Relaxed surfaces of Cu4Ti3O8 (R-3m)

Miller indices refer to the conventional cell with roughly a = 6.0 Å, c = 17.0 Å. A slab's termination, or an adsorbate's site, needn't be the most stable one. Unless it was free, the lattice is the bulk crystal's, which may come from another functional.

A (10-11) slab (12 Cu, 24 O and 9 Ti atoms), relaxed in r2SCAN with the first 15 atoms held:
45
Lattice="5.9835 0 0 -2.9918 5.9348 0 0 0 28.221" pbc="T T F"
O 1.628 2.468 12.308
O 4.355 2.468 12.308
Cu 1.496 0.754 12.909
Cu 4.488 0.754 12.909
Ti 2.992 3.721 12.909
O -1.628 4.975 13.51
O 1.628 4.975 13.51
O 2.992 3.236 14.862
O 0 3.289 15.006
Cu 0 1.508 15.388
Cu 2.992 1.508 15.388
Ti -1.496 4.476 15.388
Ti 1.496 4.476 15.388
O 2.992 5.662 15.77
O 0 5.715 15.913
O 1.371 0.981 7.5
O 4.613 0.981 7.5
Ti 0 1.977 7.931
Cu -1.387 5.259 8.084
Cu 1.387 5.259 8.084
O -1.359 3.528 8.565
O 1.359 3.528 8.565
O 0 1.773 9.938
O 2.992 1.838 10.054
Ti -1.492 3.048 10.344
Ti 1.492 3.048 10.344
Cu 2.992 0.054 10.428
Cu 0 0.044 10.456
O 0 4.21 10.851
O 2.992 4.258 11.002
O -1.395 3.972 17.337
O 1.395 3.972 17.337
Cu 1.477 2.248 17.863
Cu 4.507 2.248 17.863
Ti 0 5.046 17.885
O 1.599 0.546 18.471
O 4.385 0.546 18.471
O 0 4.787 19.909
Ti 1.446 0.208 20.218
Ti 4.538 0.208 20.218
Cu 0 3 20.245
O 2.992 4.81 20.404
Cu 2.992 2.976 20.504
O 2.992 1.165 20.93
O 0 1.305 20.865

A (10-14) slab (32 Cu, 64 O and 24 Ti atoms), relaxed in r2SCAN with the first 46 atoms held:
120
Lattice="8.9429 0 0 0 11.967 0 0 0 27.8601" pbc="T T F"
O 2.733 0 11.945
O 2.733 5.984 11.945
O 2.857 2.992 12.036
O 2.857 8.975 12.036
Ti 1.534 1.496 12.285
Cu 6.005 1.496 12.285
Ti 1.534 4.488 12.285
Cu 6.005 4.488 12.285
Ti 1.534 7.479 12.285
Cu 6.005 7.479 12.285
Ti 1.534 10.471 12.285
Cu 6.005 10.471 12.285
O 0.211 0 12.535
O 0.211 5.984 12.535
O 0.335 2.992 12.625
O 0.335 8.975 12.625
O 4.912 1.628 13.736
O 4.912 4.355 13.736
O 4.912 7.612 13.736
O 4.912 10.339 13.736
Cu 8.007 0 13.93
Ti 3.535 2.992 13.93
Cu 8.007 2.992 13.93
Cu 8.007 5.984 13.93
Ti 3.535 8.975 13.93
Cu 8.007 8.975 13.93
O 2.159 1.628 14.124
O 2.159 4.355 14.124
O 2.159 7.612 14.124
O 2.159 10.339 14.124
O 6.736 2.992 15.235
O 6.736 8.975 15.235
O 6.86 0 15.326
O 6.86 5.984 15.326
Cu 1.066 1.496 15.575
Ti 5.537 1.496 15.575
Cu 1.066 4.488 15.575
Ti 5.537 4.488 15.575
Cu 1.066 7.479 15.575
Ti 5.537 7.479 15.575
Cu 1.066 10.471 15.575
Ti 5.537 10.471 15.575
O 4.214 2.992 15.825
O 4.214 8.975 15.825
O 4.338 0 15.915
O 4.338 5.984 15.915
O 0.994 2.255 7.029
O 2.809 10.492 7.358
O 2.74 7.597 7.46
Cu 2.475 3.074 7.613
Cu 8.352 2.975 7.659
Ti 3.671 9.028 7.693
Cu 0.27 0.774 7.826
O 3.819 4.206 8.213
O 6.621 3.138 8.274
O 7.327 9.077 8.346
O 7.883 6.228 8.742
O 7.817 11.912 8.731
Cu 1.881 10.688 8.876
Cu 1.897 7.409 9.027
Ti 5.443 4.358 9.128
Ti 6.657 7.504 9.144
O 5.015 9.101 9.071
O 5.172 6.278 9.179
Ti 6.568 10.501 9.187
O 5.209 11.953 9.171
Cu 2.376 4.697 9.33
Ti 6.147 1.614 9.406
Cu 2.852 2.2 9.972
O 4.835 2.706 10.03
O 1.036 1.411 10.39
O 0.871 4.592 10.407
O 0.919 10.613 10.414
Ti 8.687 0.095 10.476
Ti 8.416 5.819 10.484
O 0.861 7.314 10.492
Cu 3.91 9.046 10.532
Cu 3.943 6.295 10.596
Cu 3.965 11.858 10.584
O 6.837 4.673 10.676
O 7.175 1.383 10.88
O 7.126 7.437 10.865
O 7.144 10.585 10.867
O 8.887 1.454 16.995
O 8.87 4.602 16.993
O 8.838 7.366 16.98
O 0.234 10.656 17.184
Cu 3.128 0.312 17.264
Cu 3.161 3.063 17.328
Cu 3.105 5.875 17.276
O 6.21 1.33 17.368
O 6.152 4.629 17.446
Ti 7.327 6.078 17.384
Ti 7.598 11.802 17.376
O 6.035 7.395 17.47
O 6.2 10.575 17.453
O 2.236 8.69 17.83
Cu 4.219 8.183 17.888
Ti 0.924 7.597 18.454
Cu 4.695 10.68 18.53
O 1.898 0.294 18.681
Ti 0.414 1.521 18.716
Ti 0.503 4.517 18.673
O 1.861 5.97 18.689
Ti 1.628 10.341 18.732
Cu 5.174 1.426 18.833
O 2.056 3.117 18.789
Cu 5.19 4.705 18.984
O 8.13 0.245 19.118
O 8.197 5.928 19.129
O 8.687 3.094 19.514
O 0.45 9.121 19.586
O 3.252 10.189 19.647
Cu 6.801 6.758 20.034
Ti 3.4 3.045 20.167
Cu 7.662 8.959 20.201
Cu 4.596 9.057 20.247
O 4.331 1.613 20.401
O 4.262 4.509 20.502
O 6.077 8.238 20.831

A (11-20) slab (16 Cu, 32 O and 12 Ti atoms), relaxed in r2SCAN with the first 30 atoms held:
60
Lattice="6.6463 0 0 1.2594 8.8538 0 0 0 25.3037" pbc="T T F"
O 3.709 1.335 10.342
O 4.196 7.518 10.342
Ti 1.976 2.213 10.474
Cu 5.3 2.213 10.474
Cu 2.606 6.64 10.474
Ti 5.929 6.64 10.474
O 6.89 3.091 10.607
O 1.016 5.762 10.607
Cu 0 0 11.97
O 1.471 1.074 11.97
O 2.41 3.488 11.97
Ti 0.63 4.427 11.97
Cu 3.953 4.427 11.97
O 5.496 5.366 11.97
O 6.435 7.78 11.97
O 6.89 3.091 13.334
O 1.016 5.762 13.334
Ti 1.976 2.213 13.466
Cu 5.3 2.213 13.466
Cu 2.606 6.64 13.466
Ti 5.929 6.64 13.466
O 3.709 1.335 13.599
O 4.196 7.518 13.599
Cu 0 0 14.962
Ti 3.323 0 14.962
O 1.543 0.939 14.962
O 2.482 3.353 14.962
Cu 3.953 4.427 14.962
O 5.424 5.501 14.962
O 6.363 7.915 14.962
O 0.507 2.226 6.756
O 7.399 6.628 6.756
Cu 5.435 1.818 7.185
Cu 2.47 7.036 7.185
O 3.683 1.325 7.431
O 4.223 7.529 7.431
Ti 2.054 2.246 7.577
Ti 5.851 6.608 7.577
O 2.404 3.459 8.896
O 5.502 5.395 8.896
Cu 0 0 9.038
Ti 3.323 0 9.034
O 1.574 0.951 8.955
O 6.332 7.903 8.955
Cu 3.953 4.427 9.056
O 3.789 1.264 16.336
Cu 5.338 2.157 16.267
Cu 2.567 6.696 16.267
O 4.117 7.59 16.336
O 6.92 3.003 16.365
O 0.986 5.851 16.365
Ti 2.137 2.133 16.678
Ti 5.769 6.721 16.678
Ti 0.63 4.427 17.356
Cu 0 0 17.739
Cu 3.953 4.427 17.738
O 1.442 1.008 17.785
O 6.463 7.846 17.785
O 2.286 3.698 17.882
O 5.62 5.156 17.882

A (11-23) slab (16 Cu, 32 O and 12 Ti atoms), relaxed in r2SCAN with the first 23 atoms held:
60
Lattice="6.6463 0 0 2.6934 10.0076 0 0 0 25.2913" pbc="T T F"
Cu 1.259 1.45 10.843
Ti 4.583 1.45 10.843
Cu 2.606 6.454 10.843
Ti 5.929 6.454 10.843
O 6.435 4.608 11.203
O 7.662 9.644 11.437
O 2.803 1.034 11.685
O 4.196 6.184 11.689
Cu 1.259 4.133 12.166
Cu 2.606 9.137 12.166
Ti 5.929 9.137 12.166
O 4.969 2.082 12.644
O 6.363 7.231 12.648
O 4.196 8.629 12.895
O 2.73 3.658 13.13
Ti 3.236 1.812 13.49
Cu 6.559 1.812 13.49
Ti 4.583 6.816 13.49
Cu 7.906 6.816 13.49
O 6.435 9.974 13.85
O 4.969 5.003 14.084
O 1.503 1.543 14.336
O 2.803 6.401 14.332
O 2.284 6.425 7.428
O 1.038 1.433 7.498
O 5.36 2.914 7.886
Ti 6.182 1.034 8.281
Cu 3.845 6.176 8.3
Cu 2.553 1.157 8.392
Ti 7.609 5.97 8.446
O 7.66 4.204 8.785
O 9.096 9.348 8.755
O 5.554 5.801 8.939
O 4.135 0.856 9.176
Ti 5.699 3.77 9.338
Cu 2.573 3.739 9.58
Cu 3.9 8.798 9.629
O 6.344 1.946 10.069
O 7.672 6.835 10.082
O 4.152 3.319 10.351
O 5.417 8.334 10.529
Cu 6.644 4.438 14.594
Cu 8.06 9.482 14.601
Ti 3.274 4.537 14.757
O 3.643 2.6 15.336
O 5.036 7.443 15.305
O 1.484 4.035 15.632
Cu 5.582 9.256 15.573
O 2.785 8.989 15.7
Ti 1.684 2.233 15.99
Cu 5.281 2.201 16.098
Cu 6.614 6.976 16.071
Ti 3.159 7.04 16.487
O 3.77 5.241 16.561
Cu 5.576 4.817 16.696
O 2.469 0.626 16.817
O 8.152 6.754 16.898
O 6.792 1.634 16.969
Ti 3.543 9.768 17.125
O 3.718 8.178 17.923
